Relaxed structures: FrGaSSe

Films of FrGaSSe with (100) faces were cut to different thicknesses. Each has the bulk's composition, and bare surfaces. Indices refer to the conventional cell of the ordered crystal (P-1). The in-plane lattice was held at the bulk's, and all atoms relaxed.

FrGaSSe (P-1), relaxed in PBEsol (VASP):
{"group": "P-1", "cell": {"a": 6.041, "b": 7.247, "c": 7.361, "alpha": 117.67, "beta": 104.6, "gamma": 99.35}, "sites": [["Fr", "2i", 0.2381, 0.1638, 0.3783], ["Ga", "2i", 0.2445, 0.5016, 0.9963], ["S", "2i", 0.1123, 0.6032, 0.2839], ["Se", "2i", 0.4225, 0.2142, 0.9438]]}

FrGaSSe (P-1), relaxed in r2SCAN (VASP):
{"group": "P-1", "cell": {"a": 6.077, "b": 7.428, "c": 7.511, "alpha": 118.05, "beta": 104.56, "gamma": 98.99}, "sites": [["Fr", "2i", 0.2365, 0.164, 0.3752], ["Ga", "2i", 0.2446, 0.5016, 0.9972], ["S", "2i", 0.1097, 0.6022, 0.2781], ["Se", "2i", 0.4264, 0.2229, 0.9457]]}

The (100) surface of FrGaSSe (P-1), 5.5 Å film, relaxed in HSE06 (VASP):
8
Lattice="7.4733 0.0423 0 -3.5015 6.6994 0 0 0 17.6607" pbc="T T F"
Se 1.956 1.003 6.896
Fr 0.869 4.647 7.142
Ga 3.68 1.85 8.008
S 4.618 3.88 8.088
S 4.922 0.779 9.573
Ga 5.859 2.809 9.652
Fr -2.304 6.669 10.519
Se 0.11 3.614 10.765

The (100) surface of FrGaSSe (P-1), 5.5 Å film, relaxed in PBEsol (VASP):
8
Lattice="7.2459 0.0067 0 -3.4256 6.5177 0 0 0 17.6607" pbc="T T F"
Se 1.74 0.913 6.995
Fr 0.87 4.553 7.116
S 4.47 3.782 8.048
Ga 3.486 1.771 8.072
S 4.758 0.695 9.613
Ga 5.742 2.706 9.589
Fr -2.313 6.436 10.545
Se 0.242 3.558 10.665

The (100) surface of FrGaSSe (P-1), 5.5 Å film, relaxed in r2SCAN (VASP):
8
Lattice="7.43 -0.0049 0 -3.5232 6.6328 0 0 0 17.6607" pbc="T T F"
Se 1.871 0.964 6.947
Fr 0.868 4.619 7.092
Ga 3.606 1.805 8.045
S 4.581 3.82 8.076
S 4.874 0.718 9.584
Ga 5.849 2.733 9.616
Fr -2.365 6.557 10.568
Se 0.154 3.579 10.714

The (100) surface of FrGaSSe (P-1), 11.1 Å film, relaxed in HSE06 (VASP):
16
Lattice="7.4733 0.0423 0 -3.5015 6.6994 0 0 0 23.1865" pbc="T T F"
Se 2.191 1.05 6.438
Fr 0.547 4.489 7.176
Ga 3.796 1.899 7.721
S 4.321 4.008 8.222
S 4.892 0.802 9.365
Fr 1.189 0.283 10.111
Ga 4.966 2.963 10.171
Se -0.414 3.613 11.103
Se 3.514 3.312 12.084
Ga -1.867 3.962 13.016
Fr 1.911 6.642 13.075
S -1.793 6.123 13.821
S -1.221 2.917 14.964
Ga -0.697 5.026 15.465
Fr 2.553 2.436 16.01
Se 0.909 5.876 16.748

The (100) surface of FrGaSSe (P-1), 11.1 Å film, relaxed in PBEsol (VASP):
16
Lattice="7.2459 0.0067 0 -3.4256 6.5177 0 0 0 23.1865" pbc="T T F"
Se 2.073 0.902 6.493
Fr 0.53 4.289 7.298
Ga 3.697 1.77 7.739
S 4.186 3.893 8.229
S 4.825 0.682 9.373
Fr 1.184 0.259 10.182
Ga 4.829 2.843 10.173
Se -0.341 3.544 11.142
Se 3.315 3.162 12.044
Ga -1.856 3.864 13.013
Fr 1.79 6.447 13.005
S -1.851 6.024 13.814
S -1.212 2.813 14.957
Ga -0.723 4.937 15.448
Fr 2.443 2.418 15.888
Se 0.9 5.804 16.693

The (100) surface of FrGaSSe (P-1), 11.1 Å film, relaxed in r2SCAN (VASP):
16
Lattice="7.43 -0.0049 0 -3.5232 6.6328 0 0 0 23.1865" pbc="T T F"
Se 2.199 0.967 6.431
Fr 0.533 4.374 7.24
Ga 3.793 1.828 7.712
S 4.27 3.947 8.234
S 4.93 0.737 9.342
Fr 1.205 0.299 10.164
Ga 4.942 2.891 10.166
Se -0.413 3.615 11.127
Se 3.451 3.199 12.06
Ga -1.903 3.923 13.021
Fr 1.833 6.515 13.022
S -1.891 6.077 13.844
S -1.232 2.867 14.952
Ga -0.755 4.986 15.474
Fr 2.506 2.44 15.947
Se 0.839 5.847 16.755

The (100) surface of FrGaSSe (P-1), 16.6 Å film, relaxed in HSE06 (VASP):
24
Lattice="7.4733 0.0423 0 -3.5015 6.6994 0 0 0 28.7123" pbc="T T F"
Se 2.225 1.067 6.427
Fr 0.594 4.521 7.158
Ga 3.834 1.927 7.697
S 4.367 4.042 8.165
S 4.941 0.851 9.347
Fr 1.142 0.348 10.105
Ga 4.995 3.021 10.127
Se -0.409 3.714 11.093
Se 3.506 3.356 12.001
Ga -1.891 4.046 12.985
Fr 1.675 6.613 13.032
S -2.006 6.198 13.772
S -1.335 2.993 14.94
Fr 2.457 2.621 15.68
Ga -1.449 5.145 15.727
Se 0.627 5.878 16.711
Se 4.542 5.52 17.619
Fr -0.981 2.143 18.607
Ga -0.863 6.212 18.585
S 2.693 1.683 19.365
S -0.235 5.191 20.548
Ga 3.8 0.607 21.015
Fr 3.538 4.712 21.554
Se 5.409 1.467 22.286

The (100) surface of FrGaSSe (P-1), 16.6 Å film, relaxed in PBEsol (VASP):
24
Lattice="7.2459 0.0067 0 -3.4256 6.5177 0 0 0 28.7123" pbc="T T F"
Se 2.1 0.888 6.497
Fr 0.579 4.292 7.286
Ga 3.725 1.755 7.741
S 4.246 3.877 8.195
S 4.839 0.677 9.392
Fr 1.146 0.257 10.174
Ga 4.862 2.851 10.16
Se -0.317 3.569 11.142
Se 3.328 3.191 12.001
Ga -1.845 3.912 12.995
Fr 1.596 6.41 13.04
S -1.989 6.072 13.758
S -1.292 2.863 14.954
Fr 2.369 2.531 15.672
Ga -1.436 5.023 15.717
Se 0.637 5.751 16.711
Se 4.282 5.373 17.571
Fr -1.002 2.16 18.539
Ga -0.897 6.091 18.553
S 2.551 1.747 19.32
S -0.281 5.065 20.517
Ga 3.666 0.669 20.972
Fr 3.386 4.65 21.427
Se 5.291 1.537 22.215

The (100) surface of FrGaSSe (P-1), 16.6 Å film, relaxed in r2SCAN (VASP):
24
Lattice="7.43 -0.0049 0 -3.5232 6.6328 0 0 0 28.7123" pbc="T T F"
Se 2.228 0.972 6.408
Fr 0.576 4.39 7.215
Ga 3.822 1.832 7.69
S 4.326 3.954 8.173
S 4.941 0.756 9.339
Fr 1.167 0.328 10.125
Ga 4.965 2.923 10.127
Se -0.401 3.662 11.109
Se 3.451 3.258 11.986
Ga -1.907 3.995 12.984
Fr 1.64 6.501 13.03
S -2.038 6.148 13.773
S -1.341 2.943 14.939
Fr 2.411 2.585 15.683
Ga -1.472 5.095 15.729
Se 0.6 5.828 16.726
Se 4.452 5.424 17.603
Fr -1.023 2.13 18.587
Ga -0.914 6.162 18.585
S 2.633 1.697 19.373
S -0.274 5.131 20.539
Ga 3.753 0.621 21.023
Fr 3.475 4.696 21.497
Se 5.346 1.481 22.304
